Relaxed structures: MoS2 on HfNBr

In the stack, the two sheets are strained by up to about 3% to share a cell.

The stack (Br6Hf6Mo4N6S8), relaxed in r2SCAN+rVV10:
30
Lattice="6.2947 0 0 -3.1474 5.4514 0 0 0 27.0879" pbc="T T F"
Br 4.196 0 7.012
Br 1.049 1.817 7.012
Br -2.098 3.634 7.012
Hf 0 0 8.98
Hf 3.147 1.817 8.979
Hf 0 3.634 8.98
N 2.098 0 9.403
N -1.049 1.817 9.403
N 2.098 3.634 9.403
N 6.294 -0.001 11.123
N 3.148 1.817 11.121
N 0 3.634 11.124
Hf 2.098 0.001 11.546
Hf -1.05 1.817 11.546
Hf 2.098 3.634 11.546
Br 4.193 0.003 13.515
Br 1.055 1.816 13.51
Br 4.195 3.633 13.517
S 0.305 1.988 16.973
S 3.457 1.986 16.964
S -1.261 4.716 16.966
S 1.887 4.71 16.969
Mo 0.311 0.17 18.533
Mo 3.459 0.17 18.532
Mo -1.266 2.897 18.533
Mo 1.884 2.895 18.533
S 0.309 1.987 20.097
S 3.457 1.987 20.096
S -1.263 4.713 20.097
S 1.884 4.712 20.097
